Relaxed structures from a DFT study of Al on Sn's site in free-standing monolayer 1T-SnSe2

They can include metastable forms and reference structures, such as a clean host or a free molecule. Learned potentials proposed many of the starting structures, and made any amorphous part.

A slab (AlSe72Sn35, charge +2, net moment 1 μB), relaxed in r2SCAN+rVV10:
108
Lattice="22.8928 0 0 -11.4464 19.8258 0 0 0 19" pbc="T T F"
Se 2.215 1.16 7.723
Se 20.645 1.228 7.711
Se -11.274 19.779 7.808
Se 5.751 1.083 7.935
Se 9.541 1.096 7.918
Se 13.333 1.101 7.906
Se 17.115 1.094 7.89
Se 0.009 4.362 7.897
Se 3.84 4.392 7.9
Se 7.642 4.407 7.904
Se 11.443 4.414 7.901
Se 15.242 4.417 7.893
Se 19.042 4.429 7.876
Se -1.906 7.704 7.909
Se 1.91 7.697 7.915
Se 5.729 7.716 7.91
Se 9.543 7.729 7.909
Se 13.348 7.732 7.91
Se 17.155 7.732 7.909
Se -3.819 11.022 7.947
Se 0.002 11.011 7.936
Se 3.82 11.019 7.94
Se 7.642 11.044 7.938
Se 11.45 11.054 7.935
Se 15.253 11.052 7.948
Se 1.914 14.311 7.948
Se -0.003 17.618 7.932
Se 3.821 17.614 7.932
Se -5.734 14.333 8.016
Se -1.914 14.313 7.958
Se 5.739 14.33 7.991
Se 9.559 14.417 8.029
Se -3.826 17.616 7.965
Se 7.702 17.59 8.009
Se 13.35 14.428 8.052
Se -7.691 17.587 8.067
Sn 20.943 3.32 9.429
Sn 7.683 0.009 9.527
Sn 11.45 0.009 9.501
Sn 15.221 0.015 9.495
Sn 19.001 0.036 9.482
Sn 1.931 3.346 9.487
Sn 5.759 3.323 9.492
Sn 9.553 3.315 9.489
Sn 13.343 3.315 9.482
Sn 17.136 3.326 9.467
Sn -0.006 6.61 9.483
Sn 3.824 6.616 9.492
Sn 7.641 6.615 9.486
Sn 11.447 6.613 9.485
Sn 15.252 6.616 9.485
Sn 19.065 6.615 9.483
Sn -5.714 9.898 9.516
Sn -1.902 9.899 9.509
Sn 1.903 9.901 9.51
Sn 5.714 9.899 9.509
Sn 9.541 9.908 9.504
Sn 13.354 9.907 9.509
Sn 0.004 13.202 9.528
Sn 3.793 13.199 9.543
Sn 11.451 13.2 9.543
Sn -1.88 16.511 9.531
Sn 1.89 16.514 9.516
Sn 3.922 0.006 9.581
Sn -7.59 13.169 9.585
Sn -3.787 13.194 9.557
Sn 7.593 13.172 9.565
Sn -5.636 16.506 9.599
Sn 5.645 16.518 9.556
Sn -9.312 16.417 9.812
Sn 9.317 16.419 9.763
Al -11.412 19.817 10.226
Se -0.003 2.214 11.038
Se 19.068 2.219 11.044
Se -1.905 5.475 11.043
Se 3.821 2.226 11.076
Se 7.639 2.213 11.084
Se 11.449 2.212 11.074
Se 15.26 2.215 11.064
Se 1.905 5.497 11.067
Se 5.727 5.513 11.068
Se 9.54 5.518 11.067
Se 13.351 5.517 11.064
Se 17.161 5.507 11.059
Se -3.807 8.788 11.084
Se 0 8.787 11.084
Se 3.812 8.795 11.085
Se 7.634 8.819 11.077
Se 11.444 8.826 11.079
Se 15.258 8.816 11.083
Se -5.696 12.08 11.137
Se -1.891 12.09 11.115
Se 1.902 12.093 11.11
Se 5.703 12.087 11.123
Se 9.54 12.136 11.115
Se 13.35 12.131 11.125
Se 0.009 15.41 11.109
Se 3.782 15.414 11.126
Se 11.441 15.522 11.114
Se -1.887 18.722 11.101
Se 1.91 18.725 11.085
Se 5.723 18.733 11.089
Se 9.53 18.752 11.079
Se -3.764 15.404 11.15
Se -9.497 18.746 11.165
Se -5.682 18.723 11.151
Se -7.508 15.352 11.289
Se 7.517 15.367 11.251

A slab (AlSe72Sn35, net moment 1 μB), relaxed in r2SCAN+rVV10:
108
Lattice="22.8928 0 0 -11.4464 19.8258 0 0 0 19" pbc="T T F"
Se 1.808 1.051 7.94
Se 5.707 1.093 7.884
Se 9.542 1.097 7.906
Se 13.37 1.099 7.937
Se -0.017 4.393 7.923
Se 3.782 4.39 7.903
Se 7.633 4.404 7.89
Se 11.458 4.402 7.917
Se 15.274 4.399 7.944
Se -1.907 7.696 7.927
Se 1.895 7.7 7.913
Se 5.713 7.707 7.903
Se 9.545 7.709 7.901
Se 13.363 7.705 7.919
Se 17.176 7.698 7.933
Se -3.813 11.007 7.911
Se 0.004 11.008 7.911
Se 3.817 11.017 7.909
Se 7.631 11.028 7.908
Se 11.449 11.018 7.9
Se 15.263 11.014 7.907
Se -5.72 14.316 7.891
Se -1.901 14.318 7.903
Se 1.92 14.324 7.916
Se 5.732 14.34 7.924
Se 13.347 14.337 7.897
Se 9.539 14.361 7.924
Se -7.631 17.615 7.872
Se -3.81 17.618 7.89
Se 0.011 17.624 7.916
Se 3.836 17.629 7.938
Se 7.644 17.644 7.942
Se 17.201 1.096 7.966
Se 21.069 1.052 7.997
Se 19.092 4.383 7.959
Se 11.438 17.734 7.958
Sn 5.703 3.291 9.443
Sn -7.697 19.817 9.442
Sn 11.446 0 9.497
Sn 15.286 0.003 9.525
Al 22.883 0.004 9.529
Sn 1.865 3.244 9.494
Sn 21.012 3.248 9.541
Sn 9.531 3.301 9.477
Sn 13.36 3.302 9.513
Sn 17.187 3.295 9.533
Sn 0 6.585 9.511
Sn 3.803 6.588 9.483
Sn 7.624 6.605 9.466
Sn 11.445 6.609 9.492
Sn 15.266 6.604 9.515
Sn 19.088 6.586 9.517
Sn -5.724 9.913 9.493
Sn -1.906 9.905 9.489
Sn 1.911 9.904 9.488
Sn 5.724 9.912 9.482
Sn 9.538 9.919 9.472
Sn 13.352 9.92 9.485
Sn -7.641 13.24 9.468
Sn -3.82 13.222 9.474
Sn 0.003 13.217 9.478
Sn 3.825 13.219 9.492
Sn 7.644 13.236 9.495
Sn 11.447 13.239 9.465
Sn -5.738 16.53 9.462
Sn -1.913 16.524 9.479
Sn 1.916 16.525 9.498
Sn 5.745 16.533 9.53
Sn -9.566 16.577 9.461
Sn 9.573 16.584 9.529
Sn -3.84 19.822 9.465
Sn 19.144 0.006 9.559
Se 7.611 2.2 11.044
Se 5.722 5.489 11.045
Se -7.643 15.439 11.037
Se -3.824 15.424 11.047
Se -5.751 18.729 11.029
Se -9.614 18.771 11.014
Se 0.008 2.107 11.056
Se 3.815 2.184 11.051
Se 11.431 2.203 11.072
Se 15.255 2.206 11.102
Se 19.075 2.21 11.128
Se -1.9 5.498 11.093
Se 1.911 5.484 11.064
Se 9.524 5.505 11.055
Se 13.342 5.512 11.081
Se 17.166 5.512 11.099
Se -3.814 8.815 11.073
Se 0.003 8.812 11.071
Se 3.818 8.803 11.056
Se 7.631 8.807 11.051
Se 11.439 8.818 11.059
Se 15.256 8.822 11.071
Se -5.729 12.128 11.052
Se -1.909 12.119 11.059
Se 1.907 12.115 11.065
Se 5.729 12.114 11.062
Se 9.55 12.118 11.057
Se 13.351 12.128 11.052
Se -0.005 15.418 11.063
Se 3.814 15.414 11.083
Se 7.649 15.423 11.084
Se 11.467 15.421 11.072
Se -1.924 18.725 11.054
Se 1.904 18.722 11.081
Se 5.735 18.725 11.105
Se 9.627 18.768 11.072

A slab (AlSe72Sn35, net moment 1 μB), relaxed in r2SCAN+rVV10:
108
Lattice="22.8928 0 0 -11.4464 19.8258 0 0 0 19" pbc="T T F"
Se 5.679 1.095 7.939
Se 9.526 1.099 7.903
Se 13.365 1.092 7.894
Se 17.207 1.082 7.912
Se 0.007 4.395 7.923
Se 3.793 4.387 7.944
Se 7.615 4.406 7.92
Se 11.44 4.406 7.894
Se 15.272 4.4 7.885
Se 19.112 4.383 7.91
Se -1.898 7.703 7.902
Se 1.909 7.704 7.921
Se 5.713 7.709 7.932
Se 9.526 7.718 7.916
Se 13.35 7.717 7.895
Se 17.182 7.706 7.893
Se -3.819 11.013 7.891
Se 0.002 11.01 7.901
Se 3.819 11.014 7.922
Se 7.628 11.025 7.934
Se 11.439 11.029 7.923
Se 15.256 11.028 7.905
Se -5.741 14.332 7.902
Se -1.914 14.323 7.89
Se 1.913 14.319 7.903
Se 5.73 14.321 7.926
Se 13.336 14.36 7.943
Se -7.666 17.642 7.932
Se -3.836 17.631 7.901
Se 0 17.626 7.892
Se 3.828 17.618 7.906
Se 7.643 17.621 7.929
Se 1.798 1.048 8
Se 21.08 1.046 7.972
Se 9.544 14.348 7.95
Se 11.436 17.743 8.003
Sn 3.747 0.003 9.545
Sn 7.608 0.005 9.488
Sn 11.447 0.002 9.473
Sn -1.861 3.248 9.513
Sn 1.876 3.251 9.528
Sn 5.705 3.298 9.504
Sn 9.533 3.304 9.477
Sn 13.361 3.301 9.454
Sn 17.193 3.291 9.458
Sn -3.8 6.589 9.477
Sn 0.001 6.589 9.495
Sn 3.804 6.588 9.508
Sn 7.626 6.605 9.501
Sn 11.446 6.609 9.471
Sn 15.268 6.605 9.454
Sn -5.725 9.912 9.473
Sn -1.911 9.905 9.472
Sn 1.906 9.906 9.492
Sn 5.724 9.913 9.513
Sn 9.539 9.919 9.504
Sn 13.352 9.919 9.48
Sn -3.826 13.22 9.461
Sn -0.003 13.219 9.465
Sn 3.821 13.222 9.494
Sn 7.643 13.237 9.514
Sn 11.443 13.236 9.51
Sn 15.246 13.235 9.491
Sn -5.746 16.535 9.487
Sn -1.916 16.529 9.461
Sn 1.913 16.528 9.474
Sn 5.741 16.531 9.501
Sn 9.568 16.576 9.534
Sn 13.317 16.58 9.548
Sn 3.84 19.822 9.48
Sn 7.704 19.813 9.516
Al -11.43 19.817 9.588
Se 11.454 2.205 11.044
Se 15.269 2.208 11.043
Se 13.365 5.501 11.04
Se 17.17 5.499 11.042
Se -3.817 8.808 11.046
Se 15.265 8.804 11.044
Se -5.722 12.119 11.049
Se -1.914 12.12 11.044
Se -0.007 15.423 11.045
Se -1.91 18.722 11.048
Se 1.91 18.728 11.048
Se -0.001 2.116 11.072
Se 3.82 2.21 11.11
Se 7.636 2.203 11.067
Se 19.076 2.205 11.076
Se -1.908 5.495 11.064
Se 1.897 5.497 11.084
Se 5.726 5.504 11.084
Se 9.55 5.502 11.06
Se -0.009 8.812 11.061
Se 3.808 8.808 11.077
Se 7.636 8.808 11.08
Se 11.456 8.803 11.062
Se 1.898 12.12 11.058
Se 5.722 12.122 11.08
Se 9.542 12.114 11.088
Se 13.357 12.111 11.071
Se -7.63 15.425 11.08
Se -3.816 15.42 11.05
Se 3.81 15.426 11.065
Se 7.635 15.434 11.09
Se 11.444 15.414 11.115
Se -5.727 18.722 11.077
Se 5.734 18.732 11.069
Se -9.605 18.764 11.093
Se 9.614 18.771 11.075

A slab (AlSe72Sn35, net moment 1 μB), relaxed in r2SCAN+rVV10:
108
Lattice="22.8928 0 0 -11.4464 19.8258 0 0 0 19" pbc="T T F"
Se 21.078 1.048 7.92
Se 9.517 1.098 7.933
Se 13.347 1.102 7.901
Se 17.184 1.095 7.876
Se 0.015 4.406 7.907
Se 3.804 4.387 7.945
Se 7.622 4.403 7.946
Se 11.438 4.413 7.933
Se 15.257 4.415 7.908
Se 19.094 4.402 7.901
Se -1.904 7.71 7.932
Se 1.906 7.702 7.93
Se 5.721 7.701 7.942
Se 17.171 7.714 7.944
Se -0.011 11.007 7.931
Se 3.815 11.004 7.921
Se 7.64 11.011 7.939
Se -1.929 14.315 7.942
Se 1.896 14.311 7.906
Se 5.729 14.309 7.899
Se 9.557 14.325 7.935
Se -0.021 17.617 7.913
Se 3.81 17.614 7.88
Se 7.642 17.605 7.872
Se 1.828 1.048 7.977
Se 5.688 1.089 7.961
Se 9.537 7.712 7.955
Se 13.349 7.718 7.953
Se -3.823 11.016 7.958
Se 11.449 11.017 7.964
Se 15.258 11.022 7.974
Se -5.736 14.328 7.976
Se 13.354 14.338 7.978
Se -7.643 17.628 7.965
Se -3.845 17.616 7.955
Se 11.462 17.711 7.969
Sn 17.188 3.287 9.45
Sn 7.696 19.816 9.432
Sn 7.603 -0.001 9.526
Sn -1.871 3.238 9.452
Sn 1.876 3.246 9.511
Sn 5.702 3.294 9.521
Sn 9.531 3.299 9.51
Sn 13.36 3.297 9.486
Sn -3.803 6.584 9.5
Sn 0.001 6.583 9.511
Sn 3.803 6.584 9.514
Sn 7.623 6.602 9.528
Sn 11.447 6.606 9.532
Sn 15.268 6.602 9.512
Sn -1.909 9.903 9.525
Sn 1.906 9.902 9.5
Sn 5.722 9.91 9.508
Sn 9.539 9.918 9.538
Sn 13.355 9.917 9.546
Sn 17.169 9.909 9.538
Sn -3.824 13.217 9.543
Sn -0.003 13.215 9.498
Sn 3.819 13.22 9.475
Sn 7.641 13.237 9.497
Sn 11.447 13.236 9.535
Sn -1.917 16.522 9.515
Sn 1.911 16.523 9.47
Sn 5.738 16.531 9.458
Sn 9.567 16.575 9.486
Sn -0.002 19.823 9.486
Sn 3.836 19.82 9.454
Al 11.44 19.817 9.487
Sn 3.742 0.002 9.557
Sn 15.248 13.232 9.556
Sn -5.746 16.529 9.569
Sn 13.312 16.575 9.551
Se -0.008 2.098 11.03
Se 15.28 2.191 11.043
Se 19.09 2.184 11.041
Se 3.824 15.426 11.043
Se 1.922 18.725 11.043
Se 5.748 18.732 11.018
Se 9.611 18.781 11.012
Se 3.809 2.211 11.114
Se 7.63 2.205 11.098
Se 11.454 2.195 11.071
Se -1.902 5.461 11.061
Se 1.899 5.484 11.082
Se 5.719 5.503 11.099
Se 9.539 5.498 11.098
Se 13.364 5.488 11.085
Se 17.179 5.474 11.069
Se -3.81 8.789 11.095
Se 0.004 8.801 11.085
Se 3.812 8.806 11.082
Se 7.625 8.812 11.098
Se 11.446 8.805 11.113
Se 15.266 8.794 11.11
Se -5.725 12.112 11.12
Se -1.897 12.114 11.097
Se 1.916 12.117 11.068
Se 5.722 12.125 11.069
Se 9.528 12.125 11.101
Se 13.343 12.115 11.126
Se -7.655 15.433 11.128
Se -3.808 15.422 11.115
Se 0.013 15.422 11.071
Se 7.633 15.444 11.052
Se 11.421 15.43 11.113
Se -5.74 18.736 11.117
Se -1.904 18.728 11.082
Se -9.641 18.779 11.073

A slab (AlSe72Sn35, net moment 1 μB), relaxed in r2SCAN+rVV10:
108
Lattice="22.8928 0 0 -11.4464 19.8258 0 0 0 19" pbc="T T F"
Se 1.645 0.454 7.731
Se 11.886 18.209 7.734
Se 5.666 1.058 7.892
Se 9.525 1.087 7.922
Se 7.611 4.401 7.894
Se 11.439 4.406 7.916
Se 5.698 7.697 7.921
Se 9.532 7.702 7.899
Se 13.358 7.713 7.919
Se 11.449 11.048 7.896
Se 15.261 11.038 7.926
Se 7.622 11.05 7.92
Se 13.354 14.37 7.897
Se -7.443 17.522 7.88
Se -3.768 17.596 7.947
Se 13.363 1.089 7.956
Se 17.195 1.091 8.01
Se 3.687 4.347 8.005
Se 15.284 4.404 7.962
Se 19.092 4.397 8.011
Se -1.901 7.683 7.984
Se 1.891 7.676 8
Se 17.179 7.697 7.96
Se -3.789 11 7.963
Se -0.001 11.01 7.98
Se 3.814 11.026 7.961
Se -5.671 14.287 7.951
Se -1.887 14.299 7.975
Se 1.92 14.316 7.979
Se 5.737 14.333 8.001
Se 9.538 14.458 8.015
Se 0.036 17.621 7.958
Se 3.841 17.634 7.978
Se 21.051 1.056 8.115
Se 0.055 4.349 8.068
Se 7.729 17.62 8.072
Sn -9.438 16.591 9.45
Sn -7.647 19.706 9.447
Sn 11.446 0.002 9.524
Sn 5.703 3.275 9.463
Sn 9.527 3.3 9.48
Sn 13.348 3.309 9.52
Sn 3.826 6.626 9.543
Sn 7.628 6.599 9.476
Sn 11.441 6.611 9.482
Sn 15.255 6.612 9.523
Sn -5.725 9.912 9.531
Sn 5.722 9.912 9.506
Sn 9.544 9.917 9.477
Sn 13.352 9.924 9.483
Sn -7.615 13.23 9.499
Sn -3.796 13.194 9.55
Sn 7.619 13.196 9.547
Sn 11.463 13.243 9.468
Sn -5.651 16.481 9.548
Sn -1.877 16.518 9.547
Sn -3.821 19.806 9.493
Sn 15.267 0.015 9.559
Sn 19.108 0.027 9.619
Sn 17.17 3.306 9.575
Sn 20.981 3.266 9.62
Sn -0.031 6.63 9.593
Sn 19.067 6.599 9.565
Sn -1.91 9.908 9.556
Sn 1.907 9.916 9.561
Sn 0.007 13.213 9.557
Sn 3.811 13.215 9.56
Sn 1.912 16.526 9.551
Sn 5.69 16.536 9.592
Al 22.822 0.037 9.68
Sn 1.868 3.478 9.821
Sn 9.362 16.463 9.835
Se 3.767 2.092 11.025
Se 11.507 15.498 11.026
Se -9.585 18.756 11.027
Se 0.04 2.082 11.138
Se 7.609 2.189 11.051
Se 11.416 2.207 11.084
Se 15.248 2.209 11.131
Se 5.715 5.489 11.067
Se 9.523 5.507 11.055
Se 13.329 5.529 11.086
Se 17.149 5.52 11.134
Se -3.815 8.803 11.126
Se 3.843 8.809 11.117
Se 7.627 8.802 11.058
Se 11.446 8.819 11.058
Se 15.233 8.822 11.089
Se -5.734 12.124 11.106
Se -1.9 12.109 11.136
Se 1.913 12.123 11.141
Se 5.727 12.094 11.116
Se 9.559 12.146 11.07
Se 13.347 12.144 11.056
Se -7.631 15.417 11.082
Se -3.795 15.399 11.136
Se 0.017 15.414 11.134
Se 3.792 15.411 11.149
Se -5.731 18.73 11.077
Se -1.913 18.744 11.101
Se 1.909 18.733 11.119
Se 9.651 18.749 11.138
Se 19.052 2.209 11.207
Se -1.906 5.514 11.165
Se -0.012 8.82 11.152
Se 5.73 18.736 11.161
Se 1.917 5.619 11.26
Se 7.539 15.345 11.269

A slab (AlSe72Sn35, charge +1), relaxed in r2SCAN+rVV10:
108
Lattice="22.8928 0 0 -11.4464 19.8258 0 0 0 19" pbc="T T F"
Se 1.636 0.436 7.723
Se 11.887 18.191 7.726
Se 5.662 1.074 7.886
Se 9.525 1.087 7.91
Se 7.599 4.395 7.884
Se 11.447 4.4 7.9
Se 5.694 7.699 7.919
Se 9.528 7.717 7.885
Se 13.36 7.713 7.9
Se 17.181 7.704 7.949
Se 7.626 11.047 7.922
Se 11.439 11.047 7.886
Se 15.266 11.034 7.91
Se -5.671 14.288 7.939
Se 13.346 14.386 7.888
Se -7.448 17.517 7.867
Se -3.761 17.592 7.939
Se 13.366 1.093 7.952
Se 17.198 1.087 8.015
Se 3.694 4.343 8.012
Se 15.282 4.394 7.955
Se 19.102 4.387 8.012
Se -1.897 7.68 7.981
Se 1.892 7.688 8.006
Se -3.793 10.993 7.954
Se 0.009 11.003 7.98
Se 3.806 11.02 7.967
Se -1.886 14.307 7.969
Se 1.923 14.317 7.983
Se 5.734 14.344 8.013
Se 9.532 14.456 8.017
Se 0.031 17.614 7.957
Se 3.848 17.628 7.987
Se 21.045 1.064 8.119
Se 0.054 4.338 8.075
Se 7.716 17.609 8.082
Sn -9.439 16.593 9.438
Sn -7.644 19.703 9.435
Sn 11.447 0.002 9.517
Sn 5.706 3.277 9.46
Sn 9.529 3.301 9.463
Sn 13.348 3.309 9.508
Sn 3.827 6.629 9.549
Sn 7.629 6.6 9.464
Sn 11.441 6.612 9.461
Sn 15.255 6.612 9.508
Sn 5.723 9.912 9.507
Sn 9.545 9.919 9.466
Sn 13.352 9.924 9.465
Sn 17.168 9.912 9.516
Sn -7.615 13.23 9.486
Sn -3.797 13.195 9.539
Sn 11.462 13.246 9.463
Sn -5.654 16.482 9.538
Sn -1.879 16.517 9.54
Sn -3.818 19.806 9.485
Sn 15.266 0.015 9.564
Sn 19.109 0.025 9.628
Sn 17.17 3.304 9.574
Sn 20.98 3.265 9.623
Sn -0.03 6.633 9.594
Sn 19.067 6.597 9.559
Sn -1.911 9.909 9.55
Sn 1.907 9.918 9.564
Sn 0.006 13.213 9.555
Sn 3.81 13.215 9.567
Sn 7.619 13.197 9.555
Sn 1.91 16.526 9.555
Sn 5.687 16.534 9.603
Al 22.826 0.039 9.673
Sn 1.87 3.49 9.834
Sn 9.36 16.462 9.84
Se 3.773 2.099 11.015
Se 7.605 2.195 11.04
Se 9.525 5.506 11.038
Se 7.64 8.805 11.049
Se 11.441 8.824 11.039
Se 13.349 12.142 11.042
Se 11.517 15.508 11.018
Se -9.577 18.746 11.022
Se 0.039 2.09 11.134
Se 11.421 2.214 11.071
Se 15.24 2.218 11.128
Se 5.721 5.478 11.063
Se 13.329 5.522 11.068
Se 17.147 5.52 11.126
Se -3.824 8.809 11.116
Se 3.838 8.818 11.119
Se 15.24 8.827 11.071
Se -5.734 12.114 11.092
Se -1.904 12.109 11.13
Se 1.911 12.112 11.143
Se 5.728 12.09 11.122
Se 9.563 12.131 11.066
Se -7.64 15.423 11.07
Se -3.791 15.406 11.125
Se 0.007 15.419 11.132
Se -5.731 18.732 11.068
Se -1.912 18.735 11.093
Se 1.905 18.733 11.12
Se 9.657 18.749 11.139
Se 19.059 2.215 11.21
Se -1.902 5.501 11.162
Se -0.008 8.828 11.151
Se 3.796 15.416 11.157
Se 5.731 18.723 11.169
Se 1.918 5.629 11.27
Se 7.531 15.349 11.277

A slab (AlSe72Sn35, charge +1), relaxed in r2SCAN+rVV10:
108
Lattice="22.8928 0 0 -11.4464 19.8258 0 0 0 19" pbc="T T F"
Se 0.057 4.414 7.68
Se 3.947 4.436 7.732
Se 15.132 4.445 7.721
Se 19.054 4.367 7.717
Se -1.913 7.755 7.729
Se 1.939 7.732 7.783
Se 5.748 7.725 7.841
Se 13.326 7.729 7.841
Se 17.145 7.723 7.788
Se 7.649 4.381 7.91
Se 11.418 4.384 7.901
Se 9.536 7.705 7.87
Se 3.82 11.035 7.872
Se 7.631 11.015 7.877
Se 11.444 11.014 7.879
Se 15.251 11.041 7.88
Se -3.829 11.058 7.855
Se 0.003 11.053 7.851
Se 5.716 14.33 7.921
Se 9.539 14.3 7.893
Se -5.739 14.361 7.944
Se -1.916 14.355 7.936
Se 1.91 14.352 7.935
Se 13.352 14.351 7.937
Se 21.059 0.947 7.966
Se 5.661 1.077 7.992
Se 9.523 1.086 7.986
Se 13.379 1.08 7.964
Se 17.308 1.073 8.028
Se -3.837 17.638 7.99
Se -0.001 17.634 7.983
Se 3.835 17.641 7.985
Se 7.615 17.626 7.955
Se -7.674 17.661 8.003
Se 11.448 17.698 7.988
Se 1.668 1.061 8.122
Sn -1.848 3.315 9.154
Sn 2.083 3.394 9.173
Sn 16.993 3.406 9.162
Sn -3.804 6.634 9.294
Sn -0.007 6.644 9.283
Sn 3.833 6.634 9.373
Sn 7.636 6.61 9.449
Sn 11.436 6.612 9.446
Sn 15.242 6.643 9.372
Sn -5.727 9.937 9.416
Sn -1.914 9.938 9.388
Sn 1.905 9.933 9.413
Sn 5.722 9.915 9.444
Sn 13.354 9.919 9.449
Sn 5.756 3.289 9.491
Sn 9.533 3.298 9.525
Sn 13.313 3.296 9.469
Sn 9.538 9.911 9.455
Sn -3.829 13.241 9.495
Sn -0.005 13.235 9.488
Sn 3.817 13.223 9.489
Sn 7.625 13.197 9.477
Sn 11.459 13.199 9.477
Sn 15.244 13.243 9.501
Sn 5.746 16.505 9.544
Sn 9.563 16.455 9.477
Sn -5.757 16.542 9.566
Sn -1.921 16.529 9.558
Sn 1.912 16.53 9.553
Sn 13.299 16.56 9.563
Sn 7.781 19.719 9.632
Al 11.334 19.673 9.597
Sn -7.731 19.823 9.618
Sn -3.849 19.818 9.576
Sn -0.003 19.818 9.562
Sn 3.852 19.818 9.571
Se -1.899 5.456 10.8
Se 1.835 5.417 10.867
Se 17.231 5.422 10.87
Se -3.807 8.769 10.942
Se -0.013 8.772 10.939
Se 3.727 2.302 11.037
Se 15.363 2.282 11.008
Se 5.684 5.522 11
Se 13.395 5.513 10.992
Se 3.778 8.771 10.994
Se 7.62 8.799 11.025
Se 11.456 8.795 11.026
Se 15.295 8.77 10.997
Se -5.727 12.095 11.047
Se -1.913 12.086 11.032
Se 1.9 12.094 11.041
Se 9.538 12.086 11.045
Se 7.617 2.225 11.122
Se 11.469 2.222 11.109
Se 9.54 5.523 11.054
Se 5.708 12.076 11.05
Se 13.362 12.071 11.059
Se 11.44 15.34 11.094
Se -7.661 15.427 11.116
Se -3.829 15.413 11.116
Se -0.001 15.41 11.111
Se 3.825 15.413 11.106
Se 7.636 15.354 11.077
Se 9.635 18.519 11.116
Se -1.915 18.731 11.143
Se 1.927 18.743 11.14
Se -9.689 18.798 11.125
Se -0.688 1.944 11.227
Se -5.76 18.743 11.159
Se 5.772 18.746 11.151
Se 19.786 2.022 11.32

A slab (AlSe72Sn35, charge +1), relaxed in r2SCAN+rVV10:
108
Lattice="22.8928 0 0 -11.4464 19.8258 0 0 0 19" pbc="T T F"
Se 18.983 4.433 7.578
Se 3.939 4.471 7.567
Se 5.724 1.107 7.686
Se 9.538 1.105 7.69
Se 13.341 1.102 7.692
Se 17.173 1.071 7.717
Se 0 4.323 7.724
Se 7.659 4.423 7.687
Se 11.438 4.426 7.698
Se 15.227 4.407 7.681
Se -1.906 7.68 7.696
Se 1.917 7.693 7.71
Se 9.547 7.749 7.724
Se 13.338 7.737 7.71
Se 17.15 7.725 7.679
Se 5.751 7.758 7.709
Se -3.808 10.993 7.714
Se 0.011 10.987 7.729
Se 15.251 11.03 7.727
Se -5.718 14.299 7.714
Se -1.895 14.291 7.713
Se 1.92 14.298 7.745
Se -7.627 17.597 7.686
Se -3.807 17.604 7.687
Se 0.003 17.602 7.702
Se 3.815 17.598 7.736
Se 1.807 1.094 7.835
Se 3.827 11.017 7.761
Se 7.646 11.06 7.775
Se 11.442 11.053 7.766
Se 5.74 14.328 7.803
Se 13.334 14.344 7.775
Se 9.551 14.373 7.829
Se 7.648 17.612 7.849
Se 11.401 17.756 7.94
Se 21.109 0.993 7.951
Sn 20.768 3.328 9.084
Sn 2.135 3.409 9.055
Sn 19.044 6.613 9.237
Sn 5.79 3.299 9.257
Sn 9.55 3.308 9.276
Sn 13.321 3.308 9.274
Sn 17.082 3.293 9.264
Sn -0.003 6.591 9.269
Sn 7.656 6.629 9.281
Sn 11.445 6.624 9.294
Sn 15.239 6.622 9.264
Sn 3.859 6.652 9.259
Sn -1.907 9.899 9.293
Sn 1.909 9.908 9.316
Sn 5.741 9.938 9.333
Sn 9.547 9.936 9.338
Sn 13.354 9.928 9.316
Sn 17.166 9.911 9.286
Sn -7.613 13.214 9.317
Sn -3.807 13.204 9.292
Sn 0.002 13.205 9.31
Sn -5.707 16.51 9.274
Sn -1.903 16.506 9.277
Sn 1.894 16.513 9.309
Al -11.219 19.757 9.297
Sn -7.573 19.786 9.278
Sn -3.787 19.804 9.264
Sn -0.011 19.812 9.271
Sn 3.765 19.814 9.285
Sn 19.001 0.01 9.367
Sn 3.812 13.218 9.352
Sn 7.637 13.238 9.385
Sn 11.459 13.232 9.381
Sn -9.493 16.521 9.357
Sn 5.695 16.531 9.375
Sn 9.558 16.515 9.443
Se 3.791 2.239 10.803
Se 19.025 2.303 10.849
Se -1.887 5.366 10.788
Se 1.908 5.411 10.797
Se 5.721 5.499 10.825
Se 17.16 5.512 10.817
Se -9.404 18.715 10.85
Se 7.634 2.197 10.851
Se 11.428 2.201 10.854
Se 15.209 2.207 10.859
Se 9.536 5.508 10.863
Se 13.352 5.511 10.855
Se -3.798 8.756 10.856
Se -0.003 8.756 10.871
Se 3.809 8.783 10.889
Se 7.632 8.805 10.895
Se 11.453 8.813 10.894
Se 15.27 8.804 10.866
Se -5.697 12.086 10.879
Se -1.905 12.088 10.877
Se 1.894 12.091 10.905
Se 5.72 12.117 10.941
Se 9.544 12.126 10.947
Se 13.378 12.117 10.916
Se -7.58 15.396 10.895
Se -3.804 15.412 10.859
Se -0.011 15.409 10.878
Se 3.788 15.418 10.926
Se -5.664 18.732 10.854
Se -1.901 18.717 10.852
Se 1.868 18.73 10.87
Se 5.603 18.748 10.923
Se 11.491 15.439 10.98
Se 7.609 15.46 10.997
Se 9.151 18.729 11.275
Se 22.155 0.628 11.433
